Relaxed structures from a DFT study of interstitial O near the interface of amorphous HfO2 on amorphous InGaZn4O7

They can include metastable forms and reference structures, such as a clean host or a free molecule. Learned potentials proposed many of the starting structures, and made any amorphous part.

A periodic cell (Ga11Hf40In11O158Zn44, charge -1, net moment 1 μB), relaxed in r2SCAN:
264
Lattice="11 0 0 0 11 0 0 0 26.5684" pbc="T T T"
O 4.389 8.611 0.126
O 10.955 7.079 0.531
O 2.931 6.491 0.639
O 6.818 8.879 0.795
In 1.491 2.467 0.89
O 9.767 9.438 0.871
Zn 7.377 7.007 1.076
Zn 0.183 10.754 1.104
O 6.113 5.488 1.322
O 1.291 4.452 1.443
Zn 2.838 8.394 1.422
Zn 5.893 1.753 1.523
O 1.903 10.01 1.584
In 8.018 10.399 1.563
O 5.22 10.907 1.55
Zn 4.381 6.056 1.948
O 10.886 1.533 2.06
O 7.88 1.354 2.244
Zn 10.162 7.85 2.186
Zn 3.4 0.069 2.262
Zn 5.613 8.977 2.391
O 2.686 1.887 2.515
O 8.901 4.043 2.738
Zn 6.953 4.401 2.668
O 8.45 7.093 2.718
O 4.193 7.835 2.84
Ga 9.324 2.287 2.874
O 5.543 3.07 2.889
Zn 1.419 5.19 3.174
O 7.121 9.675 3.475
O 3.417 5.46 3.567
O 0.126 6.554 3.636
Zn 1.031 1.825 3.75
In 3.698 3.305 3.83
O 10.252 9.179 3.914
In 9.056 5.665 4.161
O 4.051 10.823 4.171
O 1.637 3.591 4.376
Zn 5.965 10.983 4.361
O 7.299 1.362 4.547
O 10.086 1.867 4.572
O 7.077 4.856 4.646
Ga 3.588 7.062 4.606
O 2.219 8.423 4.554
Zn 8.298 8.692 4.615
Ga 0.439 7.999 4.753
Zn 10.159 10.936 4.785
Zn 6.501 3.051 4.925
O 1.306 0.289 5.127
Ga 2.796 10.068 5.226
O 4.685 2.915 5.603
O 5.093 7.482 5.556
O 8.287 7.123 5.721
Zn 1.134 4.71 5.919
O 10.131 4.955 5.858
Zn 6.478 6.167 5.983
O 8.902 10.266 6.115
Zn 9.666 3.061 6.178
O 2.482 6.114 6.244
O 5.979 10.869 6.422
O 0.131 7.929 6.559
Ga 1.229 1.367 6.668
Zn 4.704 1.381 6.698
Zn 5.353 8.985 6.739
Ga 7.728 0.478 6.885
O 7.968 2.373 6.886
O 3.308 9.436 6.918
O 0.586 3.043 6.953
O 2.895 1.077 7.401
In 9.557 6.529 7.354
Zn 10.282 9.564 7.433
O 5.649 5.213 7.525
Zn 3.758 5.369 7.556
Zn 1.953 7.656 7.604
O 0.03 0.394 7.683
In 6.831 3.562 8.282
O 8.134 5.267 8.292
O 6.368 8.27 8.266
O 5.304 2.079 8.484
Ga 2.693 10.459 8.479
O 7.698 0.185 8.717
Zn 0.739 3.945 8.75
O 10.966 5.721 8.753
O 9.441 8.377 8.772
O 1.367 9.18 8.792
O 2.707 4.172 8.894
O 3.388 6.979 8.925
Zn 3.401 2.376 9.193
Ga 0.264 0.965 9.436
In 6.674 6.315 9.387
Zn 4.663 8.35 9.398
Zn 5.793 0.534 9.531
O 4.229 10.25 9.584
O 2.069 0.789 9.822
O 10.766 2.655 9.812
In 7.698 9.27 9.778
Zn 8.252 1.316 10.417
O 7.371 3.089 10.397
O 5.326 5.004 10.351
Ga 10.266 5.965 10.428
In 10.94 8.983 10.357
O 10.117 10.939 10.393
In 3.299 5.541 10.503
O 6.092 7.946 10.745
O 8.423 6.184 10.861
O 4.063 2.104 11.061
O 6.885 10.971 11.076
O 0.483 7.16 11.17
Zn 5.583 3.351 11.362
In 3.362 0.001 11.52
O 8.928 8.917 11.511
Zn 8.384 4.318 11.563
O 10.392 4.589 11.693
Zn 10.75 2.67 11.766
O 1.598 9.831 11.928
O 2.257 4.623 12.109
O 3.692 6.923 12.157
Zn 2.061 7.991 12.21
Zn 9.395 10.665 12.249
O 9.076 1.623 12.289
Zn 2.722 2.693 12.384
Ga 5.215 7.937 12.412
Zn 8.302 7.375 12.494
O 4.715 9.703 12.569
Zn 6.361 10.79 12.925
O 1.002 1.85 12.972
Zn 0.534 5.497 13.034
O 5.129 3.989 13.22
O 6.523 7.078 13.4
O 3.727 0.916 13.473
O 8.167 4.142 13.524
Zn 3.481 5.131 13.627
Zn 1.048 10.894 13.681
O 6.535 1.62 13.786
Ga 8.253 2.312 13.837
O 1.37 7.146 13.808
Zn 6.47 5.129 13.917
O 9.525 6.701 13.88
O 10.2 10.008 13.883
Zn 10.727 8.155 14.321
O 7.126 9.626 14.305
O 2.934 3.199 14.396
O 10.91 4.3 14.625
Zn 4.075 10.26 14.613
Hf 4.795 2.249 14.675
O 4.486 8.265 14.847
O 2.158 9.752 14.899
Hf 1.109 2.718 14.979
O 9.29 1.567 15.172
Hf 9.253 5.285 15.315
O 3.092 5.771 15.449
Hf 2.561 7.734 15.437
Hf 8.721 10.363 15.361
Hf 6.477 7.876 15.509
O 0.948 0.887 15.612
O 7.227 5.918 15.582
O 4.76 0.703 16.039
O 5.077 3.765 16.071
O 8.452 8.372 16.099
O 8.17 3.791 16.226
O 0.616 7.995 16.169
O 7.526 0.49 16.557
O 10.204 10.041 16.641
O 1.816 3.329 16.813
Hf 1.273 10.287 16.858
O 5.368 6.565 17.031
O 5.892 9.106 17.048
Hf 3.375 4.639 17.122
O 9.786 6.044 17.11
Hf 8.719 2.098 17.212
O 2.859 8.784 17.228
Hf 6.575 4.737 17.36
Hf 10.05 8.053 17.445
Hf 5.835 0.076 17.669
O 1.918 0.698 18.09
O 10.242 3.535 18.052
Hf 4.455 7.94 18.183
O 10.126 1.058 18.312
O 7.232 2.87 18.333
O 2.955 6.227 18.327
Hf 0.894 2.309 18.513
O 4.877 4.283 18.519
O 0.282 9.4 18.654
O 7.67 5.832 18.755
O 8.718 8.663 18.919
O 7.473 0.278 19.025
O 4.707 9.887 18.977
O 5.081 1.492 19.224
O 2.303 3.791 19.231
Hf 9.558 5.113 19.178
O 0.267 6.831 19.325
Hf 9.345 10.603 19.559
O 5.597 7.402 19.828
Hf 4.176 3.227 20.085
Hf 1.829 5.673 20.08
Hf 7.194 1.979 20.316
Hf 7.633 7.645 20.265
O 8.639 3.626 20.377
Hf 1.046 8.772 20.367
O 0.616 1.988 20.524
O 2.724 7.566 20.634
O 2.377 10.31 20.573
Hf 4.342 10.965 20.571
O 10.934 4.66 20.733
O 8.965 1.106 20.859
O 8.972 6.391 20.937
O 5.88 3.402 21.123
O 10.855 10.337 21.057
O 3.319 1.667 21.195
O 3.566 5.003 21.198
O 8.321 9.497 21.292
O 6.149 0.506 21.449
Hf 9.996 2.727 21.569
Hf 4.665 7.344 21.667
Hf 1.574 0.718 21.853
O 4.71 9.416 21.879
O 6.697 7.928 22.14
O 10.938 7.982 22.058
O 1.39 5.928 22.316
Hf 10.213 5.875 22.461
O 7.845 2.52 22.68
O 5.698 5.854 22.678
Hf 6.61 9.984 22.676
Hf 9.872 9.855 22.846
O 10.831 1.136 22.964
O 1.711 3.237 22.97
Hf 6.521 4.039 22.983
O 1.624 9.728 23.008
Hf 2.941 4.657 23.139
O 10.279 3.929 23.197
O 8.24 5.453 23.424
O 3.55 7.299 23.366
Hf 1.522 7.713 23.453
O 8.263 10.867 23.556
O 4.602 3.461 23.672
O 2.379 0.99 23.8
O 8.805 8.252 23.788
Hf 7.09 7.046 24.093
O 5.705 0.617 24.286
Hf 0.515 2.461 24.511
O 10.951 6.707 24.458
O 6.041 8.878 24.476
Hf 7.746 1.478 24.66
O 10.768 9.643 24.728
Hf 4.051 1.873 24.912
Zn 9.104 4.136 24.893
O 2.463 5.658 24.851
O 7.144 3.542 24.987
Hf 1.828 10.43 25.002
O 9.527 2.087 25.114
O 5.586 6.11 25.282
O 2.127 8.41 25.286
Hf 3.895 7.162 25.464
O 2.366 2.905 25.616
Hf 9.844 8.063 25.638
O 10.945 4.109 25.716
O 3.647 0.012 25.798
O 8.213 6.896 25.881
Hf 5.566 10.171 26.046
O 0.8 0.857 26.064
O 7.307 0.339 26.317
Zn 5.862 4.37 26.25
Hf 1.086 5.61 26.384
O 5.061 2.59 26.498

A periodic cell (Ga11Hf40In11O158Zn44), relaxed in r2SCAN:
264
Lattice="11 0 0 0 11 0 0 0 26.5684" pbc="T T T"
O 4.354 8.64 0.111
O 10.971 7.123 0.546
O 2.923 6.487 0.621
In 1.622 2.467 0.847
O 6.796 8.883 0.769
O 9.724 9.485 0.906
Zn 7.396 7.005 1.074
Zn 0.168 10.775 1.062
O 6.124 5.503 1.342
Zn 5.511 1.768 1.425
O 1.315 4.435 1.415
Zn 2.791 8.376 1.398
O 1.843 9.979 1.628
In 7.959 10.4 1.594
O 5.193 10.884 1.6
Zn 4.375 6.053 1.931
O 10.964 1.559 2.053
Zn 10.181 7.888 2.196
Zn 3.35 10.979 2.304
Zn 5.605 8.899 2.368
O 2.78 1.875 2.481
O 7.95 1.31 2.7
O 8.947 4.056 2.682
Zn 6.973 4.374 2.655
O 8.475 7.099 2.707
O 5.582 3.043 2.816
O 4.15 7.826 2.825
Ga 9.527 2.38 2.911
Zn 1.464 5.15 3.16
O 7.108 9.617 3.455
O 3.458 5.433 3.567
O 0.167 6.52 3.63
Zn 1.154 1.778 3.742
In 3.792 3.299 3.853
O 10.274 9.152 3.922
O 7.426 1.272 4.094
In 9.088 5.672 4.141
O 4.03 10.82 4.188
Zn 5.943 10.932 4.305
O 1.719 3.55 4.383
O 10.164 1.873 4.603
O 7.142 4.793 4.624
Ga 3.596 7.039 4.614
O 2.236 8.406 4.582
Zn 8.322 8.688 4.622
Ga 0.461 7.962 4.755
Zn 10.219 10.921 4.785
Zn 6.697 2.949 4.96
O 1.321 0.268 5.132
Ga 2.807 10.043 5.261
O 4.863 2.778 5.528
O 5.131 7.462 5.514
O 8.294 7.102 5.706
O 10.153 4.944 5.838
Zn 1.157 4.694 5.905
Zn 6.494 6.118 5.945
O 8.932 10.256 6.091
Zn 9.693 3.064 6.193
O 2.503 6.1 6.231
O 6.047 10.861 6.317
O 0.141 7.902 6.558
Zn 4.721 1.32 6.705
Ga 1.23 1.365 6.669
O 7.9 2.342 6.706
Zn 5.394 8.957 6.712
Ga 7.759 0.428 6.906
O 3.366 9.428 6.935
O 0.603 3.047 6.959
In 9.559 6.516 7.347
O 2.904 1.062 7.379
Zn 10.327 9.551 7.441
O 5.646 5.186 7.483
Zn 3.764 5.378 7.575
Zn 1.941 7.629 7.623
O 0.005 0.415 7.671
In 6.814 3.54 8.252
O 8.132 5.227 8.254
O 6.384 8.267 8.254
O 5.309 2.048 8.47
Ga 2.71 10.452 8.482
O 7.7 0.196 8.719
O 10.972 5.716 8.738
Zn 0.753 3.943 8.763
O 9.444 8.375 8.762
O 1.349 9.197 8.753
O 2.719 4.168 8.895
O 3.388 6.976 8.922
Zn 3.406 2.372 9.197
Ga 0.267 0.964 9.434
In 6.696 6.303 9.373
Zn 4.677 8.345 9.388
Zn 5.789 0.548 9.587
O 4.236 10.243 9.592
O 2.076 0.789 9.805
O 10.769 2.653 9.812
In 7.709 9.265 9.784
O 5.336 4.99 10.315
Zn 8.275 1.312 10.435
O 7.377 3.077 10.367
Ga 10.286 5.963 10.421
In 10.947 8.988 10.36
O 10.118 10.942 10.392
In 3.312 5.538 10.511
O 6.107 7.936 10.731
O 8.436 6.176 10.832
O 4.084 2.088 11.052
O 0.511 7.158 11.139
O 6.908 10.961 11.084
Zn 5.595 3.353 11.36
Zn 8.396 4.306 11.54
O 8.949 8.912 11.509
In 3.362 10.994 11.528
O 10.404 4.587 11.683
Zn 10.762 2.667 11.773
O 1.596 9.825 11.912
O 2.27 4.612 12.108
O 3.704 6.929 12.143
Zn 2.067 7.986 12.202
O 9.088 1.618 12.298
Zn 9.407 10.657 12.267
Zn 2.74 2.682 12.39
Ga 5.226 7.942 12.404
Zn 8.311 7.367 12.477
O 4.732 9.708 12.561
Zn 6.374 10.792 12.941
O 1.013 1.836 12.972
Zn 0.539 5.487 13.038
O 5.128 3.989 13.21
O 6.538 7.088 13.386
O 3.734 0.918 13.473
O 8.161 4.136 13.498
Zn 3.475 5.118 13.642
Zn 1.046 10.892 13.689
O 6.536 1.622 13.789
Ga 8.256 2.308 13.844
O 1.375 7.14 13.795
Zn 6.467 5.138 13.894
O 9.534 6.692 13.855
O 10.206 10 13.905
Zn 10.727 8.14 14.332
O 7.144 9.632 14.321
O 2.935 3.195 14.399
O 10.906 4.282 14.611
Zn 4.08 10.264 14.617
Hf 4.799 2.254 14.684
O 4.499 8.271 14.837
O 2.159 9.755 14.89
Hf 1.109 2.708 14.983
O 9.294 1.562 15.178
Hf 9.239 5.271 15.281
Hf 2.571 7.739 15.419
Hf 8.742 10.342 15.401
O 3.087 5.773 15.456
Hf 6.493 7.885 15.508
O 0.945 0.883 15.633
O 7.214 5.918 15.563
O 4.763 0.707 16.042
O 5.063 3.774 16.076
O 8.464 8.359 16.114
O 8.146 3.782 16.197
O 0.626 7.979 16.165
O 7.542 0.479 16.586
O 10.221 10.016 16.696
O 1.812 3.328 16.815
Hf 1.283 10.272 16.87
O 5.366 6.574 17.028
Hf 3.359 4.655 17.136
O 9.754 6.02 17.064
O 5.899 9.111 17.061
Hf 8.722 2.111 17.201
O 2.878 8.788 17.203
Hf 6.567 4.75 17.341
Hf 10.09 8.003 17.478
Hf 5.83 0.08 17.676
O 1.904 0.686 18.116
O 10.225 3.527 18.051
Hf 4.462 7.957 18.174
O 10.108 1.052 18.327
O 7.234 2.88 18.324
O 2.944 6.25 18.355
Hf 0.881 2.306 18.51
O 4.873 4.309 18.517
O 7.665 5.863 18.744
O 0.371 9.315 18.677
O 8.745 8.668 18.938
O 4.683 9.91 18.99
O 7.439 0.268 19.06
O 5.091 1.517 19.237
O 2.282 3.814 19.224
Hf 9.555 5.124 19.159
O 0.163 6.691 19.213
Hf 9.31 10.619 19.578
O 5.569 7.407 19.837
Hf 4.166 3.266 20.086
Hf 1.781 5.686 20.069
Hf 7.619 7.638 20.242
Hf 7.172 2.003 20.299
O 8.604 3.64 20.399
Hf 1.078 8.877 20.447
O 0.574 2.018 20.519
Hf 4.354 0.008 20.589
O 2.385 10.379 20.65
O 2.663 7.564 20.694
O 10.889 4.662 20.768
O 8.928 1.132 20.879
O 8.933 6.389 20.944
O 5.876 3.433 21.126
O 10.826 10.392 21.063
O 3.317 1.722 21.176
O 3.509 4.974 21.237
O 8.315 9.524 21.314
O 6.14 0.549 21.494
Hf 9.959 2.756 21.576
Hf 4.656 7.364 21.685
Hf 1.559 0.825 21.875
O 4.735 9.433 21.87
O 10.919 7.961 22.04
O 6.702 7.926 22.136
O 1.351 5.89 22.339
Hf 10.167 5.889 22.461
Hf 6.654 9.98 22.645
O 5.675 5.883 22.711
O 7.83 2.546 22.753
O 1.619 3.101 22.899
Hf 9.903 9.893 22.886
O 10.804 1.126 23.027
Hf 6.48 4.06 22.987
O 1.466 9.717 23.004
Hf 2.822 4.561 23.134
O 10.232 3.936 23.235
O 8.212 5.473 23.44
O 3.548 7.398 23.382
Hf 1.508 7.684 23.443
O 4.551 3.464 23.633
O 8.256 10.885 23.61
O 2.51 0.887 23.739
O 8.807 8.278 23.803
Hf 7.079 7.079 24.103
O 5.697 0.68 24.381
Hf 0.382 2.517 24.549
O 10.934 6.739 24.473
O 6.065 8.939 24.477
Hf 7.715 1.514 24.676
O 2.424 5.691 24.807
O 10.722 9.715 24.809
Hf 4.018 1.864 24.853
Zn 9.019 4.219 24.932
O 7.073 3.567 25.019
Hf 1.804 10.436 24.979
O 9.468 2.123 25.227
O 5.58 6.167 25.306
O 2.091 8.435 25.282
Hf 3.872 7.181 25.449
O 2.275 2.961 25.483
O 10.857 4.188 25.729
Hf 9.835 8.088 25.65
O 3.615 0.052 25.861
O 8.219 6.893 25.885
O 0.817 0.894 26.061
Hf 5.539 10.194 26.061
Zn 5.807 4.422 26.261
Hf 1.064 5.633 26.375
O 7.234 0.491 26.48
O 4.839 2.732 26.487

A periodic cell (Ga11Hf40In11O158Zn44, charge -2), relaxed in r2SCAN:
264
Lattice="11 0 0 0 11 0 0 0 26.5684" pbc="T T T"
O 4.389 8.595 0.113
O 10.94 7.067 0.523
O 2.924 6.488 0.638
O 6.803 8.873 0.84
In 1.477 2.457 0.896
O 9.771 9.426 0.865
Zn 7.357 7 1.084
Zn 0.184 10.745 1.122
O 6.108 5.455 1.326
O 1.281 4.448 1.43
Zn 2.866 8.399 1.442
Zn 5.954 1.749 1.55
O 1.926 10.019 1.55
O 5.23 10.914 1.525
In 8.023 10.404 1.567
Zn 4.387 6.06 1.944
O 7.907 1.376 2.122
O 10.886 1.523 2.064
Zn 10.136 7.844 2.193
Zn 3.421 0.08 2.26
O 2.688 1.886 2.511
Zn 5.627 9.02 2.468
Zn 6.953 4.389 2.695
O 8.439 7.063 2.703
O 8.899 4.04 2.758
O 4.218 7.83 2.841
Ga 9.292 2.272 2.874
O 5.565 3.026 2.956
Zn 1.395 5.205 3.156
O 3.403 5.46 3.544
O 7.136 9.728 3.517
O 0.115 6.572 3.624
Zn 1.01 1.833 3.751
In 3.675 3.311 3.826
O 10.254 9.197 3.908
In 9.045 5.668 4.175
O 4.087 10.775 4.151
O 1.605 3.609 4.338
Zn 5.996 0.024 4.475
O 2.22 8.419 4.516
O 10.069 1.875 4.572
Ga 3.578 7.044 4.612
O 7.066 4.846 4.67
Ga 0.437 8.015 4.746
Zn 8.3 8.767 4.708
Zn 10.153 10.952 4.799
Zn 6.439 3.047 4.95
O 7.238 1.355 5.035
O 1.332 0.304 5.11
Ga 2.807 10.059 5.211
O 4.578 2.974 5.64
O 5.082 7.451 5.567
O 8.294 7.131 5.721
Zn 1.156 4.717 5.901
O 10.159 4.976 5.86
Zn 6.491 6.165 6.01
O 8.896 10.266 6.119
Zn 9.71 3.081 6.223
O 2.505 6.113 6.229
O 0.144 7.949 6.556
O 5.862 10.784 6.567
Ga 1.273 1.367 6.661
Zn 4.726 1.396 6.677
Ga 7.687 0.599 6.763
Zn 5.319 8.942 6.758
O 0.656 3.051 6.943
O 3.226 9.39 6.912
O 8.257 2.398 7.238
O 2.924 1.062 7.413
In 9.581 6.543 7.354
Zn 10.246 9.585 7.425
Zn 3.781 5.343 7.537
O 5.676 5.201 7.55
Zn 1.973 7.677 7.591
O 0.097 0.368 7.677
In 6.907 3.576 8.301
O 8.161 5.326 8.32
O 6.367 8.218 8.274
O 5.335 2.112 8.472
Ga 2.682 10.447 8.477
O 7.693 0.153 8.646
Zn 0.768 3.954 8.741
O 10.989 5.727 8.763
O 9.454 8.377 8.77
O 2.734 4.172 8.892
O 3.403 6.967 8.915
O 1.394 9.149 8.85
Zn 3.435 2.37 9.17
Zn 5.817 0.476 9.386
Ga 0.278 0.97 9.423
In 6.67 6.319 9.403
Zn 4.663 8.344 9.404
O 4.233 10.243 9.571
In 7.698 9.275 9.736
O 2.078 0.784 9.825
O 10.811 2.664 9.81
Zn 8.239 1.309 10.329
O 7.379 3.098 10.422
O 5.336 5.027 10.402
Ga 10.258 5.964 10.424
In 10.929 8.986 10.354
O 10.115 10.952 10.371
In 3.307 5.543 10.495
O 6.092 7.964 10.758
O 8.422 6.191 10.884
O 6.88 10.981 11.03
O 4.045 2.125 11.063
O 0.456 7.166 11.199
Zn 5.585 3.337 11.349
In 3.376 0.017 11.498
O 8.918 8.931 11.495
Zn 8.385 4.323 11.572
O 10.39 4.589 11.695
Zn 10.738 2.667 11.752
O 1.607 9.848 11.941
O 2.254 4.64 12.108
O 3.684 6.934 12.16
Zn 2.055 8.003 12.197
Zn 9.374 10.682 12.221
O 9.065 1.63 12.266
Zn 2.704 2.707 12.372
Ga 5.209 7.948 12.408
Zn 8.294 7.396 12.488
O 4.712 9.716 12.574
Zn 6.377 10.792 12.877
O 0.991 1.864 12.977
Zn 0.539 5.511 13.016
O 5.13 3.987 13.224
O 6.514 7.085 13.403
O 3.714 0.928 13.472
O 8.17 4.148 13.538
Zn 3.486 5.141 13.619
Zn 1.049 10.903 13.665
O 6.529 1.615 13.774
Ga 8.245 2.311 13.813
O 1.366 7.161 13.806
Zn 6.467 5.136 13.907
O 9.508 6.72 13.887
O 10.191 10.023 13.864
Zn 10.722 8.171 14.301
O 7.118 9.634 14.29
O 2.93 3.212 14.394
O 10.915 4.318 14.627
Zn 4.074 10.268 14.595
Hf 4.791 2.253 14.659
O 4.477 8.272 14.848
O 2.154 9.767 14.906
Hf 1.106 2.729 14.973
O 9.273 1.573 15.162
Hf 9.249 5.29 15.305
Hf 8.712 10.374 15.341
O 3.089 5.78 15.445
Hf 2.553 7.743 15.43
Hf 6.47 7.88 15.5
O 0.935 0.902 15.616
O 7.221 5.922 15.581
O 4.759 0.71 16.035
O 5.074 3.767 16.069
O 8.438 8.384 16.091
O 8.17 3.802 16.236
O 0.607 8.007 16.161
O 7.522 0.49 16.554
O 10.193 10.051 16.625
O 1.817 3.335 16.814
Hf 1.261 10.294 16.848
O 5.361 6.564 17.028
O 5.882 9.107 17.041
Hf 3.377 4.643 17.112
O 9.78 6.053 17.106
Hf 8.714 2.1 17.203
O 2.846 8.78 17.231
Hf 6.571 4.736 17.354
Hf 10.034 8.063 17.426
Hf 5.829 0.077 17.662
O 10.242 3.537 18.045
O 1.914 0.697 18.087
Hf 4.447 7.939 18.177
O 10.119 1.06 18.308
O 7.225 2.86 18.327
O 2.953 6.222 18.328
Hf 0.891 2.308 18.509
O 4.873 4.281 18.517
O 0.263 9.404 18.645
O 7.665 5.828 18.753
O 8.708 8.657 18.909
O 7.465 0.27 19.023
O 4.701 9.885 18.972
O 5.072 1.488 19.22
O 2.298 3.784 19.238
Hf 9.556 5.113 19.172
O 0.273 6.835 19.329
Hf 9.339 10.598 19.552
O 5.591 7.399 19.822
Hf 4.172 3.221 20.08
Hf 1.826 5.667 20.082
Hf 7.191 1.973 20.312
Hf 7.628 7.64 20.261
O 8.639 3.621 20.363
Hf 1.038 8.764 20.353
O 0.614 1.981 20.519
O 2.72 7.563 20.633
O 2.371 10.304 20.566
Hf 4.336 10.959 20.567
O 10.931 4.657 20.724
O 8.963 1.1 20.85
O 8.968 6.387 20.934
O 5.875 3.395 21.121
O 10.851 10.329 21.051
O 3.315 1.66 21.194
O 3.568 5.003 21.194
O 8.316 9.486 21.28
O 6.145 0.498 21.442
Hf 9.992 2.722 21.562
Hf 4.662 7.333 21.662
Hf 1.571 0.708 21.852
O 4.702 9.409 21.875
O 10.938 7.977 22.048
O 6.69 7.922 22.134
O 1.387 5.921 22.312
Hf 10.209 5.872 22.462
O 7.846 2.518 22.662
O 5.698 5.843 22.672
Hf 6.6 9.978 22.675
Hf 9.868 9.842 22.84
O 10.83 1.134 22.953
O 1.714 3.236 22.971
Hf 6.52 4.027 22.984
O 1.627 9.725 23.006
Hf 2.945 4.653 23.138
O 10.278 3.927 23.185
O 8.237 5.444 23.425
O 3.546 7.282 23.36
Hf 1.52 7.711 23.445
O 8.263 10.866 23.526
O 4.6 3.453 23.676
O 2.368 0.988 23.803
O 8.803 8.242 23.777
Hf 7.086 7.04 24.093
O 5.702 0.612 24.271
O 10.946 6.704 24.448
Hf 0.522 2.446 24.509
O 6.042 8.867 24.47
Hf 7.745 1.454 24.66
O 10.764 9.634 24.717
Hf 4.057 1.865 24.927
Zn 9.107 4.114 24.881
O 2.461 5.641 24.85
O 7.146 3.524 24.981
Hf 1.829 10.422 25.009
O 9.528 2.076 25.096
O 5.582 6.093 25.279
O 2.122 8.398 25.277
Hf 3.889 7.147 25.465
O 2.372 2.887 25.628
Hf 9.838 8.062 25.641
O 10.949 4.099 25.702
O 3.65 10.999 25.785
O 8.195 6.911 25.881
O 0.792 0.847 26.058
Hf 5.569 10.154 26.058
O 7.34 0.256 26.256
Zn 5.871 4.352 26.253
Hf 1.08 5.606 26.381
O 5.084 2.564 26.509
